Relaxed surfaces of Zn2SeS (P-4m2)

Miller indices refer to the conventional cell with roughly a = 3.9 Å, c = 5.5 Å. A slab's termination, or an adsorbate's site, needn't be the most stable one. Unless it was free, the lattice is the bulk crystal's, which may come from another functional.

A (112) slab with H added as an adsorbate (1 H, 4 S, 4 Se and 8 Zn atoms), relaxed in RPBE with the first 8 atoms held:
17
Lattice="5.6579 0 0 0 8.0042 0 0 0 20.0437" pbc="T T F"
Se 5.634 4.05 5.534
S 5.599 7.961 5.709
Zn 4.578 1.967 6.205
Zn 4.449 6.039 6.295
Zn 1.283 4.068 7.638
Zn 1.307 7.945 7.625
Se 2.722 2.011 7.787
S 2.718 6 7.854
S 5.536 4.049 9.65
Zn 4.251 2.017 9.789
Se 5.63 7.981 9.848
Zn 4.061 6.039 9.902
Zn 1.605 4.156 11.14
S 2.602 2.038 11.611
Se 2.919 5.85 12.111
Zn 1.335 7.794 12.077
H 3.368 2.374 12.675

A (112) slab with H added as an adsorbate (1 H, 4 S, 4 Se and 8 Zn atoms, net moment 0.7 μB), relaxed in RPBE with the first 8 atoms held:
17
Lattice="5.6579 0 0 0 8.0042 0 0 0 20.0437" pbc="T T F"
Se 5.634 4.05 5.534
S 5.599 7.961 5.709
Zn 4.578 1.967 6.205
Zn 4.449 6.039 6.295
Zn 1.283 4.068 7.638
Zn 1.307 7.945 7.625
Se 2.722 2.011 7.787
S 2.718 6 7.854
S 5.545 4.044 9.677
Zn 4.256 2.017 9.788
Se 5.625 7.978 9.826
Zn 4.062 6.034 9.895
Zn 1.609 4.136 11.192
S 2.614 2.01 11.613
Se 2.923 5.881 12.101
Zn 1.218 7.733 12.087
H 3.386 2.336 12.677

A (112) slab with H added as an adsorbate (1 H, 4 S, 4 Se and 8 Zn atoms, net moment 0.7 μB), relaxed in RPBE with the first 8 atoms held:
17
Lattice="5.6579 0 0 0 8.0042 0 0 0 20.0437" pbc="T T F"
Se 5.634 4.05 5.534
S 5.599 7.961 5.709
Zn 4.578 1.967 6.205
Zn 4.449 6.039 6.295
Zn 1.283 4.068 7.638
Zn 1.307 7.945 7.625
Se 2.722 2.011 7.787
S 2.718 6 7.854
Zn 4.898 2.07 9.012
S 5.624 4.141 9.796
Zn 4.003 5.945 9.9
Se 5.607 7.898 9.871
Zn 1.46 4.066 11.559
Zn 1.573 7.879 11.675
Se 2.906 5.914 12.173
S 1.542 2.001 12.774
H 2.77 2.083 13.339

A (112) slab with H added as an adsorbate (1 H, 4 S, 4 Se and 8 Zn atoms), relaxed in RPBE with the first 8 atoms held:
17
Lattice="5.6579 0 0 0 8.0042 0 0 0 20.0437" pbc="T T F"
Se 5.634 4.05 5.534
S 5.599 7.961 5.709
Zn 4.578 1.967 6.205
Zn 4.449 6.039 6.295
Zn 1.283 4.068 7.638
Zn 1.307 7.945 7.625
Se 2.722 2.011 7.787
S 2.718 6 7.854
S 5.531 3.988 9.645
Zn 4.207 6.006 9.782
Se 5.643 0.004 9.858
Zn 4.098 1.969 9.917
Zn 1.611 3.818 11.111
Se 2.596 6 11.779
S 2.896 2.187 11.94
Zn 1.352 0.393 12.086
H 3.546 5.539 12.823

A (112) slab with H added as an adsorbate (1 H, 4 S, 4 Se and 8 Zn atoms, net moment 0.7 μB), relaxed in RPBE with the first 8 atoms held:
17
Lattice="5.6579 0 0 0 8.0042 0 0 0 20.0437" pbc="T T F"
Se 5.634 4.05 5.534
S 5.599 7.961 5.709
Zn 4.578 1.967 6.205
Zn 4.449 6.039 6.295
Zn 1.283 4.068 7.638
Zn 1.307 7.945 7.625
Se 2.722 2.011 7.787
S 2.718 6 7.854
S 5.537 3.99 9.677
Se 5.629 0.004 9.832
Zn 4.204 5.996 9.783
Zn 4.095 1.976 9.914
Zn 1.606 3.849 11.185
Se 2.59 6.054 11.775
S 2.894 2.165 11.935
Zn 1.222 0.483 12.07
H 3.532 5.602 12.829

A (112) slab (4 S, 4 Se and 8 Zn atoms), relaxed in RPBE with the first 8 atoms held:
16
Lattice="5.6579 0 0 0 8.0042 0 0 0 20.0437" pbc="T T F"
Se 5.634 4.05 5.534
S 5.599 7.961 5.709
Zn 4.578 1.967 6.205
Zn 4.449 6.039 6.295
Zn 1.283 4.068 7.638
Zn 1.307 7.945 7.625
Se 2.722 2.011 7.787
S 2.718 6 7.854
S 5.544 4.017 9.689
Se 5.551 0.002 9.755
Zn 4.135 2.074 9.915
Zn 4.113 5.95 9.908
Zn 1.618 3.978 11.245
Zn 1.755 0.05 11.332
S 2.775 2.06 11.833
Se 2.803 5.967 12.011
